Relaxed point defects in Nb14S5 (Pnma)

Each is one defect in a periodic cell, named by the atoms that it adds and removes. Nearby atoms may have rearranged, and its site needn't be the most stable one. Unless it was free, the lattice is the bulk crystal's, which may come from another functional.

One interstitial O atom (Nb112OS40), relaxed in PBEsol with the lattice free:
153
Lattice="0 -6.7103 0 -18.4488 0 -0.0168 18.4308 16.7758 -19.6667" pbc="T T T"
Nb 6.596 12.582 -19.312
Nb 6.617 15.937 -19.306
S 1.782 10.905 -19.016
Nb 3.687 12.582 -19.012
S 1.782 14.259 -19.016
Nb 3.684 15.937 -19.014
Nb 9.575 12.582 -18.843
Nb 9.787 15.937 -18.841
Nb 17.555 10.903 -18.744
Nb 17.555 14.261 -18.744
O 11.635 12.582 -18.589
Nb 13.326 9.227 -18.063
S 5.311 10.902 -18.106
S 5.311 14.263 -18.106
Nb 13.547 12.582 -17.961
S 15.259 10.859 -17.92
S 15.259 14.305 -17.92
Nb 0.951 9.227 -17.419
Nb 0.954 12.582 -17.421
Nb 7.906 10.882 -17.279
Nb 7.906 14.282 -17.279
Nb 11.088 10.913 -17.07
Nb 11.088 14.252 -17.07
Nb 3.139 7.551 -16.681
Nb 3.139 10.903 -16.681
Nb -2.147 9.227 -16.383
Nb -2.13 12.582 -16.39
Nb 5.512 9.227 -16.18
S 9.491 9.227 -16.202
Nb 5.518 12.582 -16.185
S 9.455 12.582 -16.191
Nb 13.95 7.553 -15.666
Nb 13.95 10.901 -15.666
Nb 0.181 7.55 -15.198
Nb 0.181 10.904 -15.198
S 6.993 7.549 -14.969
S 6.993 10.905 -14.969
Nb 11.819 9.227 -14.945
Nb 11.819 12.582 -14.93
Nb 2.595 5.872 -14.594
Nb 2.593 9.227 -14.591
S -2.214 7.544 -14.541
S -2.214 10.91 -14.541
Nb 9.401 7.561 -14.345
Nb 9.401 10.893 -14.345
Nb 4.71 7.55 -13.843
Nb 4.71 10.904 -13.843
Nb -3.702 5.872 -13.331
S 0.269 5.872 -13.333
Nb -3.699 9.227 -13.339
S 0.265 9.227 -13.329
Nb 7.042 5.872 -13.119
Nb 7.043 9.227 -13.115
Nb -6.083 7.55 -12.86
Nb -6.083 10.904 -12.86
Nb 1.883 4.194 -12.497
Nb 1.883 7.55 -12.497
Nb -1.283 4.195 -12.24
Nb -1.283 7.549 -12.24
Nb 10.161 5.872 -12.123
Nb 10.164 9.227 -12.124
S 5.95 4.193 -11.589
S 5.95 7.551 -11.589
S -3.898 4.194 -11.41
Nb 4.062 5.872 -11.427
S -3.898 7.55 -11.41
Nb 4.057 9.227 -11.426
Nb 8.292 4.195 -10.803
Nb 8.292 7.549 -10.803
Nb 0.598 2.517 -10.706
Nb 0.599 5.872 -10.707
Nb -5.535 2.517 -10.545
S -7.45 4.195 -10.547
Nb -5.537 5.872 -10.542
S -7.45 7.549 -10.547
Nb -2.57 2.517 -10.241
Nb -2.574 5.872 -10.238
Nb 2.544 4.195 -9.451
Nb 2.544 7.549 -9.451
S 7.434 2.517 -9.167
Nb 5.515 4.195 -9.164
S 7.433 5.872 -9.168
Nb 5.515 7.549 -9.164
Nb -0.63 4.195 -8.982
Nb -0.63 7.549 -8.982
Nb -8.299 2.517 -8.899
Nb -8.296 5.872 -8.895
Nb -4.078 0.84 -8.261
S 3.879 2.517 -8.302
Nb -4.078 4.193 -8.261
S 3.881 5.872 -8.302
S -5.963 2.517 -8.106
S -5.96 5.872 -8.107
Nb -10.171 0.839 -7.598
Nb -10.171 4.195 -7.598
Nb 1.254 2.517 -7.456
Nb 1.25 5.872 -7.455
Nb -1.909 2.517 -7.185
Nb -1.91 5.872 -7.184
Nb 6.067 -0.839 -6.858
Nb 6.071 2.517 -6.862
Nb -7.043 0.836 -6.572
Nb -7.043 4.197 -6.572
S -0.29 0.839 -6.354
Nb 3.68 0.84 -6.379
S -0.29 4.194 -6.354
Nb 3.68 4.194 -6.379
Nb -4.731 -0.839 -5.835
Nb -4.731 2.517 -5.832
Nb -9.4 -0.839 -5.403
Nb -9.392 2.517 -5.402
S 2.211 -0.839 -5.162
S 2.21 2.517 -5.161
Nb -2.613 0.838 -5.085
Nb -2.613 4.196 -5.085
Nb -11.836 -2.517 -4.802
Nb -11.836 0.84 -4.802
S -7.021 -0.839 -4.7
S -7.008 2.517 -4.702
Nb -0.175 -0.839 -4.487
Nb -0.174 2.517 -4.489
Nb -13.955 2.517 -4.055
Nb -13.954 -0.839 -4.049
S -9.519 -2.518 -3.544
Nb -5.553 -2.493 -3.465
S -9.519 0.841 -3.544
Nb -5.553 0.816 -3.465
Nb 2.176 -2.516 -3.296
Nb 2.176 0.839 -3.296
Nb -3.16 -0.839 -2.993
Nb -3.144 2.517 -3.005
Nb -11.147 -4.194 -2.712
Nb -11.14 -0.839 -2.709
Nb -8.015 -4.194 -2.42
Nb -7.998 -0.839 -2.418
Nb -0.942 -2.515 -2.292
Nb -0.942 0.837 -2.292
S -15.181 -4.194 -1.781
S -15.186 -0.839 -1.781
S -5.324 -4.194 -1.607
Nb -13.309 -2.515 -1.642
Nb -13.309 0.838 -1.642
S -5.319 -0.839 -1.508
Nb -17.512 -4.194 -1.003
Nb -17.518 -0.839 -0.997
Nb -9.886 -5.888 -0.917
Nb -9.886 -2.5 -0.917
Nb -3.683 -5.846 -0.667
S -1.757 -4.194 -0.697
Nb -3.683 -2.542 -0.667
S -1.774 -0.839 -0.705
Nb -6.669 -5.86 -0.383
Nb -6.669 -2.528 -0.383
